Relaxed structures from a DFT study of interstitial O at the P core of the Lomer edge dislocation in GaP (F-43m)

They can include metastable forms and reference structures, such as a clean host or a free molecule. Learned potentials proposed many of the starting structures, and made any amorphous part.

The defect in the perfect supercell (Ga288OP288, charge -1), relaxed in r2SCAN:
577
Lattice="20.0321 -18.8864 0 20.0321 18.8864 0 0 0 15.4207" pbc="T T T"
Ga 24.483 -12.598 -0.001
P 24.483 -10.236 -0.001
Ga 26.709 -9.454 -0.001
P 26.718 -7.089 -0.001
Ga 28.953 -6.321 0
Ga 31.15 -3.055 0.032
P 31.152 -0.708 0.007
Ga 33.392 0.037 0.002
Ga 8.902 3.131 -0.002
Ga 28.93 3.175 0.001
P 8.901 5.488 -0.002
P 15.587 5.488 0.001
Ga 11.132 6.262 0.003
P 11.13 8.617 0.004
P 17.808 8.647 -0.002
Ga 13.367 9.383 0.017
P 13.38 11.745 0.043
P 20.031 11.801 -0.001
Ga 18.92 -15.737 1.924
P 18.921 -13.376 1.925
P 25.597 -13.384 1.925
Ga 14.47 -12.582 1.925
Ga 21.146 -12.592 1.925
P 14.472 -10.223 1.924
P 21.148 -10.231 1.925
P 27.824 -10.24 1.926
Ga 10.016 -9.436 1.924
Ga 16.698 -9.441 1.924
Ga 23.373 -9.446 1.926
P 10.017 -7.077 1.924
P 16.7 -7.082 1.924
P 23.377 -7.085 1.926
P 30.05 -7.098 1.935
Ga 12.244 -6.295 1.924
Ga 18.927 -6.298 1.924
Ga 25.604 -6.3 1.925
Ga 32.264 -6.297 1.931
P 5.562 -3.933 1.924
P 12.245 -3.936 1.925
P 18.928 -3.938 1.923
P 25.607 -3.938 1.923
P 32.272 -3.929 1.92
Ga 14.472 -3.153 1.925
Ga 21.154 -3.15 1.924
Ga 27.837 -3.158 1.915
Ga 7.789 -3.15 1.924
Ga 34.498 -3.144 1.923
P 1.111 -0.787 1.924
P 7.789 -0.791 1.925
P 14.472 -0.794 1.925
P 21.152 -0.79 1.923
P 27.828 -0.79 1.92
P 34.499 -0.78 1.922
Ga 3.337 -0.002 1.924
Ga 10.017 -0.008 1.925
Ga 16.699 -0.01 1.925
Ga 23.377 -0.001 1.923
Ga 30.039 0.04 1.937
Ga 36.725 0.004 1.923
P 10.017 2.35 1.926
P 16.699 2.35 1.926
P 3.338 2.359 1.925
P 23.374 2.36 1.923
P 30.043 2.393 1.93
P 36.726 2.365 1.923
Ga 5.564 3.143 1.925
Ga 12.245 3.13 1.927
Ga 18.923 3.142 1.924
Ga 25.598 3.151 1.923
Ga 32.274 3.166 1.927
P 12.246 5.488 1.931
P 18.922 5.503 1.925
P 25.597 5.513 1.923
P 32.275 5.524 1.925
Ga 7.792 6.285 1.925
Ga 14.475 6.267 1.931
Ga 21.146 6.293 1.923
Ga 27.819 6.309 1.925
P 14.479 8.624 1.94
P 21.145 8.655 1.924
P 27.821 8.668 1.924
Ga 10.02 9.425 1.927
Ga 16.696 9.438 1.924
Ga 23.37 9.444 1.923
P 16.692 11.803 1.925
P 23.369 11.805 1.925
Ga 18.918 12.59 1.926
Ga 25.594 12.594 1.923
P 18.917 14.952 1.926
Ga 21.143 15.738 1.925
P 17.814 -0.797 3.849
P 31.161 -0.781 3.845
Ga 26.713 -0.001 3.848
P 26.711 2.363 3.85
Ga 22.26 3.147 3.849
P 22.26 5.508 3.85
Ga 24.483 6.299 3.849
Ga 26.706 9.455 3.849
P 20.032 -16.525 3.851
Ga 22.259 -15.74 3.852
P 15.582 -13.374 3.851
P 22.26 -13.379 3.852
Ga 17.809 -12.59 3.852
Ga 24.486 -12.594 3.853
P 11.13 -10.221 3.852
P 17.81 -10.229 3.852
P 24.488 -10.233 3.853
Ga 13.358 -9.439 3.852
Ga 20.037 -9.445 3.853
Ga 26.714 -9.448 3.854
P 13.359 -7.08 3.852
P 20.039 -7.084 3.853
P 26.715 -7.086 3.855
Ga 8.903 -6.292 3.851
Ga 15.586 -6.298 3.852
Ga 22.265 -6.298 3.853
Ga 28.94 -6.299 3.861
P 8.903 -3.933 3.852
P 15.587 -3.939 3.851
P 22.267 -3.937 3.852
P 28.941 -3.937 3.853
P 35.61 -3.932 3.853
Ga 11.131 -3.151 3.852
Ga 17.815 -3.156 3.851
Ga 24.494 -3.15 3.851
Ga 4.449 -3.147 3.852
Ga 31.165 -3.147 3.855
P 4.45 -0.787 3.852
P 11.131 -0.792 3.853
P 24.489 -0.788 3.85
P 37.836 -0.785 3.851
Ga -0.001 0 3.852
Ga 6.677 -0.003 3.852
Ga 13.359 -0.01 3.853
Ga 20.037 -0.005 3.85
Ga 33.386 0.006 3.851
P 13.36 2.349 3.854
P 6.678 2.357 3.852
P 20.037 2.356 3.85
P 33.386 2.368 3.85
Ga 8.905 3.141 3.853
Ga 15.586 3.133 3.854
Ga 28.93 3.168 3.855
Ga 35.613 3.152 3.851
P 8.906 5.502 3.853
P 15.588 5.493 3.858
P 28.932 5.526 3.853
Ga 11.133 6.285 3.854
Ga 17.809 6.291 3.852
Ga 31.16 6.307 3.852
P 11.133 8.647 3.856
P 17.808 8.653 3.853
P 24.483 8.66 3.85
Ga 13.356 9.439 3.853
Ga 20.032 9.442 3.852
P 13.354 11.804 3.857
P 20.03 11.804 3.854
P 26.707 11.812 3.851
Ga 15.579 12.593 3.854
Ga 22.256 12.592 3.852
P 22.255 14.952 3.853
Ga 17.804 15.74 3.853
Ga 18.92 -15.738 5.779
P 18.922 -13.377 5.779
P 25.599 -13.381 5.78
Ga 14.469 -12.586 5.778
Ga 21.147 -12.591 5.779
P 14.47 -10.226 5.779
P 21.15 -10.231 5.78
P 27.826 -10.235 5.782
Ga 10.015 -9.434 5.777
Ga 16.697 -9.442 5.779
Ga 23.376 -9.445 5.781
P 10.017 -7.076 5.779
P 16.699 -7.083 5.78
P 23.378 -7.084 5.782
P 30.054 -7.086 5.788
Ga 12.244 -6.294 5.779
Ga 18.926 -6.298 5.78
Ga 25.605 -6.298 5.784
Ga 32.279 -6.297 5.792
P 5.563 -3.932 5.78
P 12.245 -3.936 5.779
P 18.928 -3.939 5.779
P 25.605 -3.936 5.781
P 32.275 -3.932 5.788
Ga 14.473 -3.154 5.779
Ga 21.154 -3.151 5.78
Ga 7.789 -3.148 5.779
Ga 27.831 -3.149 5.783
Ga 34.5 -3.145 5.784
P 1.111 -0.787 5.779
P 7.79 -0.788 5.78
P 14.473 -0.796 5.779
P 21.15 -0.791 5.778
P 27.826 -0.786 5.777
P 34.498 -0.783 5.779
Ga 3.337 -0.001 5.779
Ga 10.017 -0.005 5.779
Ga 16.701 -0.014 5.777
Ga 23.374 -0.001 5.777
Ga 30.05 0.006 5.772
Ga 36.724 0.002 5.779
P 16.703 2.343 5.775
P 3.339 2.36 5.779
P 10.018 2.355 5.78
P 23.372 2.36 5.777
P 30.047 2.371 5.774
P 36.726 2.364 5.779
Ga 5.565 3.145 5.78
Ga 12.245 3.138 5.78
Ga 18.925 3.141 5.778
Ga 25.595 3.151 5.775
Ga 32.273 3.156 5.777
P 12.246 5.499 5.781
P 18.925 5.503 5.777
P 25.596 5.513 5.776
P 32.274 5.517 5.777
Ga 7.793 6.291 5.781
Ga 14.47 6.288 5.779
Ga 21.148 6.293 5.777
Ga 27.815 6.318 5.772
P 14.469 8.653 5.78
P 21.147 8.654 5.778
P 27.819 8.674 5.776
Ga 10.02 9.438 5.784
Ga 16.694 9.442 5.78
Ga 23.371 9.445 5.778
P 16.69 11.804 5.783
P 23.37 11.805 5.779
Ga 18.916 12.591 5.781
Ga 25.594 12.595 5.779
P 18.916 14.952 5.782
Ga 21.142 15.739 5.78
P 20.033 -16.525 7.706
Ga 22.259 -15.74 7.707
P 15.583 -13.372 7.706
P 22.26 -13.379 7.707
Ga 17.81 -12.589 7.706
Ga 24.486 -12.593 7.707
P 11.13 -10.218 7.704
P 17.811 -10.228 7.706
P 24.489 -10.232 7.708
Ga 13.358 -9.437 7.705
Ga 20.037 -9.444 7.707
Ga 26.715 -9.447 7.71
P 13.359 -7.079 7.706
P 20.041 -7.083 7.708
P 26.718 -7.085 7.712
Ga 8.903 -6.293 7.706
Ga 15.586 -6.296 7.707
Ga 22.268 -6.297 7.71
Ga 28.944 -6.297 7.718
P 8.903 -3.934 7.706
P 15.587 -3.937 7.707
P 22.268 -3.936 7.708
P 28.943 -3.934 7.714
P 35.608 -3.932 7.715
Ga 11.131 -3.152 7.706
Ga 17.814 -3.154 7.707
Ga 4.449 -3.148 7.707
Ga 24.494 -3.149 7.709
Ga 31.17 -3.147 7.724
P 4.45 -0.787 7.707
P 11.131 -0.794 7.706
P 17.814 -0.794 7.707
P 24.486 -0.787 7.704
P 31.159 -0.777 7.702
P 37.836 -0.785 7.708
Ga -0.002 0 7.707
Ga 6.677 -0.003 7.707
Ga 13.359 -0.012 7.705
Ga 20.038 -0.004 7.706
Ga 26.708 0.004 7.702
Ga 33.385 0.009 7.706
P 13.36 2.346 7.704
P 6.678 2.357 7.707
P 20.037 2.357 7.706
P 26.709 2.368 7.701
P 33.387 2.371 7.704
Ga 8.905 3.141 7.707
Ga 15.589 3.123 7.698
Ga 22.261 3.147 7.705
Ga 28.922 3.188 7.682
Ga 35.614 3.153 7.706
P 8.906 5.502 7.708
P 15.594 5.479 7.691
P 22.26 5.508 7.706
P 28.929 5.54 7.694
Ga 11.133 6.285 7.708
Ga 17.811 6.288 7.704
Ga 24.483 6.298 7.704
Ga 31.161 6.311 7.701
P 11.133 8.647 7.71
P 17.811 8.65 7.703
P 24.483 8.659 7.706
Ga 13.355 9.442 7.708
Ga 20.034 9.441 7.705
Ga 26.707 9.452 7.706
P 13.349 11.81 7.73
P 20.031 11.802 7.707
P 26.708 11.811 7.706
Ga 15.575 12.591 7.713
Ga 22.256 12.591 7.707
P 22.254 14.952 7.708
Ga 17.802 15.739 7.71
Ga 18.921 -15.736 9.633
P 18.922 -13.375 9.634
P 25.597 -13.383 9.635
Ga 14.472 -12.578 9.631
Ga 21.148 -12.59 9.634
P 14.472 -10.22 9.633
P 21.15 -10.23 9.634
P 27.826 -10.238 9.637
Ga 10.016 -9.436 9.633
Ga 16.699 -9.439 9.634
Ga 23.375 -9.443 9.635
P 10.017 -7.077 9.634
P 16.701 -7.08 9.634
P 23.382 -7.082 9.637
P 30.056 -7.094 9.645
Ga 12.244 -6.294 9.634
Ga 18.928 -6.296 9.635
Ga 25.611 -6.296 9.643
P 5.562 -3.934 9.635
P 12.245 -3.935 9.634
P 18.928 -3.937 9.635
P 25.609 -3.933 9.638
Ga 7.788 -3.151 9.634
Ga 14.472 -3.153 9.634
Ga 21.154 -3.149 9.636
Ga 27.838 -3.148 9.648
Ga 34.493 -3.142 9.644
P 1.11 -0.789 9.634
P 7.789 -0.792 9.634
P 14.472 -0.794 9.634
P 21.151 -0.789 9.634
P 27.823 -0.778 9.628
P 34.499 -0.777 9.635
Ga 3.336 -0.002 9.635
Ga 10.016 -0.011 9.633
Ga 16.699 -0.01 9.634
Ga 23.377 0 9.634
Ga 36.725 0.005 9.635
Ga 30.017 0.09 9.575
P 10.016 2.347 9.633
P 16.699 2.349 9.632
P 3.338 2.358 9.634
P 23.374 2.361 9.633
P 30.034 2.431 9.605
P 36.727 2.367 9.634
Ga 5.564 3.143 9.634
Ga 12.244 3.126 9.631
Ga 18.923 3.141 9.633
Ga 25.599 3.152 9.631
Ga 32.275 3.175 9.624
P 12.246 5.482 9.629
P 18.922 5.502 9.633
P 25.597 5.514 9.632
P 32.276 5.532 9.629
Ga 14.481 6.243 9.615
Ga 7.791 6.287 9.636
Ga 21.147 6.293 9.633
Ga 27.819 6.31 9.63
P 14.492 8.589 9.595
P 21.145 8.654 9.634
P 27.821 8.668 9.633
Ga 10.023 9.428 9.642
Ga 16.698 9.432 9.631
Ga 23.37 9.443 9.633
P 16.692 11.797 9.637
P 23.369 11.804 9.634
Ga 18.917 12.586 9.634
Ga 25.594 12.593 9.634
P 18.914 14.949 9.638
Ga 21.14 15.736 9.636
Ga 32.272 -6.297 9.681
P 32.267 -3.916 9.672
Ga 31.121 -2.909 11.488
P 31.131 -0.599 11.505
Ga 33.396 0.056 11.549
Ga 13.384 9.319 11.517
P 13.403 11.646 11.513
P 20.031 -16.527 11.561
Ga 22.257 -15.742 11.561
P 15.588 -13.357 11.56
P 22.259 -13.379 11.561
Ga 17.815 -12.58 11.561
Ga 24.485 -12.595 11.561
P 11.131 -10.218 11.561
P 17.814 -10.222 11.562
P 24.488 -10.231 11.561
Ga 13.358 -9.437 11.561
Ga 20.04 -9.44 11.562
Ga 26.714 -9.444 11.562
P 13.359 -7.078 11.562
P 20.042 -7.08 11.563
P 26.736 -7.076 11.568
Ga 8.903 -6.294 11.562
Ga 15.587 -6.296 11.562
Ga 22.268 -6.295 11.564
Ga 28.98 -6.298 11.584
P 8.903 -3.935 11.562
P 15.587 -3.937 11.562
P 22.269 -3.934 11.563
P 28.976 -3.917 11.574
P 35.594 -3.947 11.573
Ga 4.447 -3.151 11.562
Ga 11.131 -3.152 11.562
Ga 17.814 -3.152 11.562
Ga 24.495 -3.147 11.565
P 4.447 -0.792 11.562
P 11.131 -0.793 11.562
P 17.813 -0.793 11.562
P 24.491 -0.785 11.561
P 37.833 -0.79 11.563
Ga 6.674 -0.01 11.562
Ga 13.358 -0.011 11.562
Ga 20.038 -0.004 11.562
Ga 26.715 0.008 11.559
P 6.673 2.349 11.562
P 13.358 2.347 11.561
P 20.036 2.357 11.561
P 26.711 2.369 11.559
P 33.395 2.407 11.556
Ga 8.901 3.127 11.56
Ga 15.585 3.13 11.561
Ga 22.261 3.147 11.561
Ga 28.929 3.176 11.555
Ga 35.624 3.173 11.559
P 8.898 5.483 11.561
P 15.586 5.488 11.56
P 22.26 5.508 11.561
P 28.933 5.532 11.559
Ga 11.127 6.255 11.556
Ga 17.808 6.285 11.56
Ga 24.484 6.298 11.561
Ga 31.162 6.31 11.559
P 11.129 8.606 11.56
P 17.808 8.647 11.561
P 24.483 8.659 11.561
Ga 20.031 9.439 11.562
Ga 26.708 9.45 11.561
P 20.03 11.8 11.562
P 26.708 11.809 11.562
Ga 15.576 12.566 11.574
Ga 22.255 12.589 11.562
P 22.253 14.949 11.563
Ga 17.791 15.729 11.565
Ga 20.028 18.883 11.561
O 31.988 -5.035 13.03
P 32.242 -3.535 13.436
Ga 18.93 -15.724 13.489
P 18.927 -13.366 13.489
P 25.578 -13.406 13.49
Ga 14.472 -12.578 13.489
Ga 21.152 -12.586 13.49
P 27.777 -10.297 13.49
P 14.472 -10.22 13.489
P 21.153 -10.226 13.49
Ga 10.016 -9.436 13.489
Ga 16.699 -9.438 13.489
Ga 23.378 -9.442 13.49
P 29.982 -7.245 13.507
P 10.017 -7.077 13.49
P 16.7 -7.079 13.49
P 23.383 -7.081 13.491
Ga 32.266 -6.781 13.477
Ga 12.244 -6.294 13.49
Ga 18.927 -6.296 13.49
Ga 25.611 -6.295 13.49
P 5.562 -3.935 13.49
P 12.245 -3.936 13.49
P 18.927 -3.936 13.49
P 25.613 -3.932 13.491
Ga 7.788 -3.151 13.49
Ga 14.472 -3.152 13.49
Ga 21.154 -3.149 13.49
Ga 27.84 -3.142 13.489
Ga 34.535 -3.062 13.494
P 1.106 -0.792 13.489
P 7.789 -0.792 13.49
P 14.472 -0.794 13.49
P 21.152 -0.788 13.489
P 27.829 -0.777 13.488
P 34.515 -0.714 13.486
Ga 3.331 -0.009 13.489
Ga 10.016 -0.01 13.49
Ga 16.699 -0.01 13.489
Ga 23.377 0 13.489
Ga 36.743 0.037 13.487
Ga 30.036 0.057 13.488
P 3.329 2.349 13.49
P 10.016 2.348 13.49
P 16.699 2.349 13.49
P 23.375 2.361 13.489
P 30.042 2.408 13.491
P 36.738 2.391 13.488
Ga 5.554 3.126 13.49
Ga 12.244 3.129 13.49
Ga 18.923 3.142 13.489
Ga 25.599 3.152 13.489
Ga 32.276 3.172 13.489
P 12.244 5.486 13.491
P 18.921 5.503 13.489
P 25.598 5.513 13.489
P 32.276 5.53 13.489
Ga 7.768 6.243 13.49
Ga 14.474 6.263 13.493
Ga 21.146 6.293 13.489
Ga 27.82 6.309 13.489
P 14.474 8.618 13.492
P 21.145 8.654 13.489
P 27.821 8.668 13.489
Ga 9.965 9.316 13.493
Ga 16.694 9.425 13.49
Ga 23.37 9.443 13.489
P 16.699 11.788 13.493
P 23.369 11.804 13.49
Ga 18.921 12.586 13.491
Ga 25.594 12.592 13.489
P 18.913 14.947 13.491
Ga 21.139 15.734 13.49
P 20.032 -16.525 15.417
Ga 22.258 -15.742 15.418
P 15.585 -13.364 15.417
P 22.258 -13.38 15.418
Ga 17.813 -12.584 15.417
P 11.131 -10.219 15.417
P 17.813 -10.225 15.417
Ga 13.358 -9.437 15.418
Ga 20.039 -9.442 15.417
P 13.359 -7.079 15.418
P 20.042 -7.082 15.417
Ga 8.903 -6.294 15.417
Ga 15.586 -6.296 15.418
Ga 22.268 -6.296 15.418
P 8.903 -3.935 15.418
P 15.587 -3.937 15.418
P 22.269 -3.935 15.417
P 28.96 -3.946 15.408
P 35.606 -3.931 15.413
Ga 11.131 -3.152 15.418
Ga 17.814 -3.153 15.418
Ga 4.448 -3.15 15.417
Ga 24.495 -3.148 15.416
P 4.448 -0.79 15.417
P 11.131 -0.793 15.418
P 17.813 -0.793 15.417
P 24.491 -0.786 15.416
P 37.835 -0.784 15.415
Ga -0.002 -0.001 15.418
Ga 6.675 -0.008 15.418
Ga 13.358 -0.011 15.418
Ga 20.038 -0.004 15.417
Ga 26.715 0.005 15.417
P 13.358 2.348 15.419
P 6.675 2.351 15.418
P 20.036 2.357 15.417
P 26.712 2.368 15.417
P 33.39 2.392 15.419
Ga 15.585 3.13 15.419
Ga 22.261 3.147 15.416
Ga 35.619 3.165 15.418
P 22.259 5.508 15.417
P 28.933 5.531 15.419
Ga 17.808 6.286 15.418
Ga 24.484 6.298 15.416
Ga 31.162 6.309 15.418
P 24.483 8.659 15.417
Ga 20.032 9.44 15.417
Ga 26.707 9.45 15.417
P 26.708 11.809 15.417
Ga 15.588 12.589 15.41
Ga 22.256 12.59 15.418
P 22.254 14.95 15.417
Ga 17.802 15.738 15.419
